Relaxed structures: amorphous Fe38Co24P24Al14

A learned potential made each cell by melting and quenching, and DFT then relaxed it at 0 K.

A cell of the glass, with its volume free (14 Al, 24 Co, 38 Fe and 24 P atoms), relaxed in r2SCAN:
100
Lattice="10.5946 0 0 0 10.5946 0 0 0 10.5946" pbc="T T T"
Co 3.387 5.359 0.151
Fe 4.251 2.884 0.263
Fe 0.261 7.21 0.542
P 5.394 4.919 0.579
Fe 3.942 8.047 0.714
P 0.193 4.997 0.77
Co 6.167 9.671 0.762
Co 8.99 3.835 0.928
Fe 3.963 0.3 1.095
P 6.008 1.381 1.058
P 9.658 1.796 1.082
Co 8.535 8.249 1.118
Fe 7.334 5.864 1.288
P 2.51 3.785 1.398
Fe 10.455 9.757 1.597
Al 1.657 1 1.67
P 1.553 8.3 1.923
Co 0.554 3.283 2.229
Fe 1.802 5.962 2.237
Co 7.802 2.099 2.444
Co 4.654 6.066 2.396
Fe 6.305 7.944 2.357
Al 8.013 10.162 2.432
Co 6.131 3.95 2.459
Co 9.601 5.908 2.452
P 4.43 9.274 2.574
Al 4.048 2.168 2.732
Fe 5.827 0.341 2.95
P 8.246 4.243 2.959
Fe 10.04 0.97 3.201
P 8.56 7.701 3.236
Co 2.758 3.967 3.485
Co 2.86 7.983 3.551
Co 3.3 0.146 3.749
Fe 7.041 6.092 3.868
Al 1.155 9.804 3.917
P 6.143 2.305 4.026
P 3.182 5.906 4.137
Fe 1.484 2.013 4.175
Co 9.472 9.39 4.207
Al 0.248 7.158 4.254
Al 5.074 7.615 4.434
Al 0.702 4.508 4.47
Fe 5.117 4.565 4.647
Fe 7.726 0.773 4.722
Al 9.329 2.694 4.819
Co 7.003 8.925 4.795
Co 9.053 5.018 4.885
Al 5.211 0.087 5.261
Fe 3.863 2.5 5.417
Co 8.691 7.393 5.601
Fe 0.005 0.656 5.831
P 2.49 0.707 5.753
Fe 2.993 9.129 5.783
Co 2.768 4.52 5.935
P 7.234 4.568 5.904
P 8.592 9.86 6.15
Fe 3.733 6.707 6.159
Fe 6.181 2.415 6.269
Co 6.387 6.583 6.256
Fe 10.573 8.745 6.342
Co 0.293 5.97 6.453
P 1.756 7.529 6.746
Fe 5.278 8.634 6.701
Co 8.587 1.552 6.922
Fe 5.05 4.706 7.124
Fe 9.602 3.775 7.298
P 1.213 4.156 7.345
Co 1.898 2.035 7.394
Fe 8.643 5.915 7.446
Fe 6.692 10.43 7.35
Fe 4.056 0.182 7.492
Al 7.715 8.152 7.815
Fe 7.186 3.819 7.983
Al 1.501 10.154 7.986
P 10.488 1.587 8.123
Fe 2.483 5.84 8.143
P 4.823 6.788 8.134
Al 4.354 2.587 8.223
Fe 9.533 10.094 8.187
Fe 3.157 8.284 8.381
P 6.948 1.769 8.463
Fe 0.451 7.777 8.586
Fe 0.167 5.379 9.078
Fe 5.603 8.81 9.085
Fe 6.492 5.831 9.323
Co 8.885 2.243 9.471
Al 2.138 3.665 9.525
P 8.562 4.586 9.513
Co 5.44 0.826 9.618
Fe 2.633 1.258 9.715
Co 8.777 6.835 9.69
P 3.835 9.936 9.702
Al 7.749 10.411 9.83
P 2.178 6.991 10.046
P 9.827 8.944 10.073
Fe 0.162 0.565 10.158
Fe 6.691 3.18 10.457
Fe 1.806 9.337 10.527
P 6.818 7.702 10.571

A cell of the glass, with its volume free (14 Al, 24 Co, 38 Fe and 24 P atoms), relaxed in r2SCAN:
100
Lattice="10.5635 0 0 0 10.5635 0 0 0 10.5635" pbc="T T T"
Fe 7.559 0.414 0.107
Co 1.244 0.845 0.071
Fe 4.712 3.406 0.243
Co 10.428 3.016 0.75
P 9.706 0.883 0.755
Co 7.44 6.469 0.826
Fe 5.121 0.729 0.921
Co 0.109 7.268 0.883
P 8.652 8.228 0.858
Al 1.333 9.265 1.178
Fe 4.788 6.637 1.295
P 6.529 2.301 1.37
Fe 2.37 2.839 1.447
Fe 3.885 8.846 1.374
Al 9.033 4.787 1.716
Fe 2.904 0.537 1.845
Fe 6.324 4.536 1.794
P 3.5 4.832 1.785
Co 6.537 8.858 1.766
Fe 1.109 5.076 1.902
Fe 8.57 2.212 2.285
Fe 2.364 7.081 2.289
Fe 0.442 0.836 2.571
Al 8.61 10.078 2.62
Fe 4.504 2.691 2.657
P 0.634 3.065 2.798
P 6.518 6.79 2.859
P 4.745 10.137 2.918
Co 6.495 0.82 3.034
Co 8.503 7.617 2.999
P 10.414 6.518 3.112
Co 0.273 8.631 3.4
Fe 4.633 7.946 3.637
Fe 4.907 5.313 3.664
Fe 2.454 9.477 3.687
Fe 6.691 3.131 3.841
Fe 2.57 4.218 3.822
Al 2.542 1.578 3.992
Co 10.468 4.588 4.099
Fe 7.895 5.233 4.339
Fe 6.606 9.351 4.316
P 8.897 3.143 4.53
Co 8.593 0.93 4.564
Al 1.829 6.736 4.626
P 0.188 10.528 4.651
Co 0.36 2.188 4.887
P 4.45 3.227 4.895
Fe 4.43 0.052 5.089
Al 8.889 8.923 5.09
P 6.504 1.07 5.268
Co 9.752 6.689 5.439
Fe 6.939 7.227 5.43
P 4.696 6.583 5.463
P 1.289 4.057 5.754
P 2.854 8.768 5.806
Co 5.946 4.517 5.866
Co 1.891 0.302 6.048
Fe 3.322 5.003 6.052
Fe 7.554 2.824 6.219
Fe 2.836 2.493 6.385
Fe 9.763 4.167 6.428
Fe 5.022 8.596 6.401
Fe 0.48 8.854 6.375
Fe 9.66 0.387 6.74
Fe 7.132 9.979 6.664
Co 5.282 2.097 6.782
Co 1.68 6.92 6.928
Al 7.824 5.547 7.123
Co 0.571 2.361 7.37
Co 5.289 6.117 7.489
P 10.323 6.156 7.538
Fe 8.969 8.247 7.541
Al 3.969 0.327 7.606
P 6.636 7.807 7.76
Fe 1.702 4.643 7.876
P 8.749 2.832 8.028
Co 2.768 8.849 7.953
Al 4.188 3.768 8.247
P 3.264 6.345 8.313
Al 1.176 0.124 8.364
Co 6.604 3.887 8.447
P 8.359 10.364 8.611
Co 9.943 4.4 8.955
Al 0.765 8.121 9.037
Al 6.004 1.671 9.112
Fe 4.745 7.968 9.087
Co 9.767 1.35 9.193
Al 1.448 2.917 9.515
Fe 9.244 6.828 9.475
Fe 7.368 8.635 9.643
P 7.901 5.053 9.818
Al 5.517 5.593 9.828
Fe 3.285 9.956 9.954
Co 9.784 9.53 10.145
Co 2.819 4.958 10.16
P 3.4 1.598 10.345
Fe 8.103 2.898 10.389
P 0.643 5.354 10.396
Fe 2.773 7.361 10.434
P 5.57 9.494 10.445

A cell of the glass, with its volume free (14 Al, 24 Co, 38 Fe and 24 P atoms), relaxed in r2SCAN:
100
Lattice="10.5848 0 0 0 10.5848 0 0 0 10.5848" pbc="T T T"
Co 4.813 8.241 0.07
Fe 1.901 0.865 0.24
Fe 7.521 7.084 0.176
Al 2.562 7.089 0.276
Al 10.152 7.027 0.46
P 1.019 9.108 0.471
Co 10.139 2.315 0.558
Fe 4.644 0.113 0.76
Co 9.191 4.781 0.781
Co 6.733 4.614 1.101
Fe 3.103 4.87 1.088
Fe 7.734 0.375 1.437
Fe 3.609 2.194 1.445
Co 10.35 10.499 1.415
Co 6.047 2.094 1.498
P 8.185 2.8 1.587
P 4.881 4.067 1.983
Al 4.692 6.724 1.972
Al 6.218 8.917 1.972
Fe 8.743 8.388 2.106
P 1.109 1.65 2.156
Fe 0.399 3.934 2.242
P 7.849 6.131 2.213
Co 0.977 7.975 2.309
Al 3.333 9.22 2.28
P 1.776 5.851 2.48
Fe 10.043 6.145 2.948
Co 9.674 1.887 2.989
P 9.186 10.369 3.245
Co 5.255 0.252 3.309
Fe 8.358 4.192 3.318
Fe 3.034 1.093 3.408
Fe 6.083 5.36 3.492
Fe 0.991 10.166 3.49
Co 3.571 5.175 3.624
Fe 7.356 1.579 3.727
Co 4.893 2.736 3.707
Co 5.092 8.102 3.953
Al 2.566 7.491 4.233
Fe 7.321 9.692 4.162
Al 7.59 7.281 4.305
P 10.051 3.479 4.507
Co 1.24 4.696 4.478
Fe 9.945 8.533 4.469
Fe 1.162 1.976 4.613
P 2.962 3.323 4.635
P 6.65 3.547 4.728
Fe 3.117 9.86 4.936
P 4.859 6.282 5.106
P 0.217 6.559 5.093
Fe 9.59 0.641 5.38
P 5.279 9.73 5.388
P 0.995 9.835 5.687
Fe 4.738 4.068 5.787
Co 6.939 5.551 5.824
Fe 8.401 3.232 5.938
Fe 6.716 0.772 5.96
Al 4.008 1.356 5.958
Co 3.989 7.996 6.247
P 8.357 9.391 6.218
Fe 2.756 5.709 6.256
Co 6.546 8.194 6.425
Fe 9.045 7.237 6.476
Co 1.366 7.766 6.488
Co 0.221 5.125 6.693
Co 1.601 1.049 6.785
Fe 2.275 3.393 6.863
Al 10.423 2.58 6.953
P 8.685 5.123 7.019
Fe 5.06 6.042 7.415
Co 2.69 9.591 7.495
Fe 10.184 9.777 7.473
Co 5.49 1.915 7.741
P 7.75 2.079 7.741
Fe 6.708 4.067 7.829
P 4.437 3.765 7.908
Fe 5.066 9.96 7.925
Fe 7.642 10.448 8.083
Co 7.301 6.479 8.188
P 1.267 6.079 8.316
Fe 3.3 7.398 8.473
P 1.172 0.151 8.739
P 5.778 7.955 8.691
Al 3.484 1.258 8.786
Al 8.833 8.244 8.919
Fe 1.152 2.424 8.995
Fe 3.002 4.941 8.965
Fe 9.651 5.806 8.954
Fe 0.808 8.151 8.979
P 9.918 3.583 9.366
P 7.472 5.018 9.737
Al 6.22 1.121 9.813
Al 9.336 0.329 9.85
Co 7.915 2.887 9.914
Fe 2.94 9.514 9.885
Co 4.864 3.345 10.075
Al 4.997 5.84 10.097
P 2.619 3.206 10.347
Fe 6.988 9.406 10.256
Fe 0.908 4.737 10.442

A cell of the glass, with its volume free (14 Al, 24 Co, 38 Fe and 24 P atoms), relaxed in r2SCAN:
100
Lattice="10.5686 0 0 0 10.5686 0 0 0 10.5686" pbc="T T T"
P 5.869 3.428 0.004
Co 4.135 2.161 0.053
Al 1.855 8.624 0.106
Co 10.368 10.221 0.338
P 8.644 5.214 0.416
P 9.654 8.24 0.45
Co 8.073 3.016 0.469
Fe 6.255 7.761 0.515
Al 5.561 0.137 0.558
Fe 1.787 1.249 0.718
Fe 7.865 9.479 0.731
Fe 3.679 4.556 0.896
Fe 10.475 6.332 0.886
Co 3.956 8.673 1.314
Al 0.826 3.71 1.363
Co 6.722 5.007 1.406
P 4.605 6.428 1.513
Fe 9.842 1.843 1.702
Fe 2.365 6.592 1.906
P 3.229 2.689 2.018
Co 3.74 0.422 2.062
Al 7.623 1.013 2.129
Fe 5.677 2.617 2.061
Co 0.612 8.456 2.238
P 0.57 0.133 2.319
Al 8.508 6.57 2.464
P 7.062 8.872 2.692
Al 8.363 3.57 2.82
P 0.437 5.724 2.912
Co 6.068 7.001 2.878
Fe 9.156 9.736 2.95
P 2.648 8.788 3.123
Fe 1.583 1.807 3.327
Al 4.964 4.731 3.259
P 5.511 0.888 3.446
Fe 2.452 4.503 3.481
Fe 4.89 9.199 3.611
Co 0.108 3.684 3.785
Fe 3.77 6.93 3.842
Co 7.197 5.231 4.016
Fe 4.01 2.389 4.072
Fe 9.714 1.344 4.151
Co 1.058 9.833 4.281
Fe 1.433 7.191 4.414
Co 7.935 7.814 4.477
P 10.051 8.166 4.509
Fe 7.005 10.257 4.479
Co 9.678 5.85 4.639
Al 6.109 3.189 4.931
P 2.743 0.832 5.045
Co 8.456 3.42 5.23
Fe 5.648 6.742 5.311
P 7.832 1.37 5.532
Co 2.125 3.034 5.562
Fe 3.809 5.018 5.587
Fe 3.256 9.137 5.57
P 5.75 9.019 5.757
Fe 9.137 9.86 5.774
Fe 5.031 0.808 5.892
P 10.497 3.141 5.944
P 7.841 6.029 5.904
Fe 1.165 5.282 6.029
Fe 0.76 0.83 6.099
P 2.67 7.029 6.329
Fe 9.357 7.461 6.714
Al 0.832 8.876 6.668
Co 4.529 2.975 6.763
Al 6.069 4.909 7.074
Fe 7.11 0.1 7.266
Fe 2.96 0.486 7.307
Fe 9.289 1.454 7.334
Fe 6.949 2.609 7.315
Fe 9.045 4.68 7.252
Fe 7.025 7.953 7.315
P 2.649 3.926 7.528
Fe 4.577 7.064 7.489
Co 4.848 9.588 7.632
Co 1.039 2.414 7.833
P 10.556 6.129 7.986
Co 2.661 8.507 8.249
Fe 2.2 5.993 8.341
Al 8.99 9.389 8.361
Al 5.172 1.277 8.566
P 8.706 3.073 8.846
Al 0.945 10.463 8.809
Fe 4.45 4.401 8.982
P 6.08 6.443 9.048
Co 0.179 7.998 9.059
P 2.567 1.7 9.199
Co 7.164 4.607 9.343
Co 6.713 9.529 9.281
Fe 8.254 7.124 9.486
Fe 10.308 4.535 9.608
P 4.613 8.736 9.606
Co 2.107 3.72 9.74
Al 8.21 0.864 9.89
Fe 10.497 2.107 9.938
Co 3.364 10.405 9.895
Fe 3.973 6.708 9.984
P 1.811 5.741 10.476
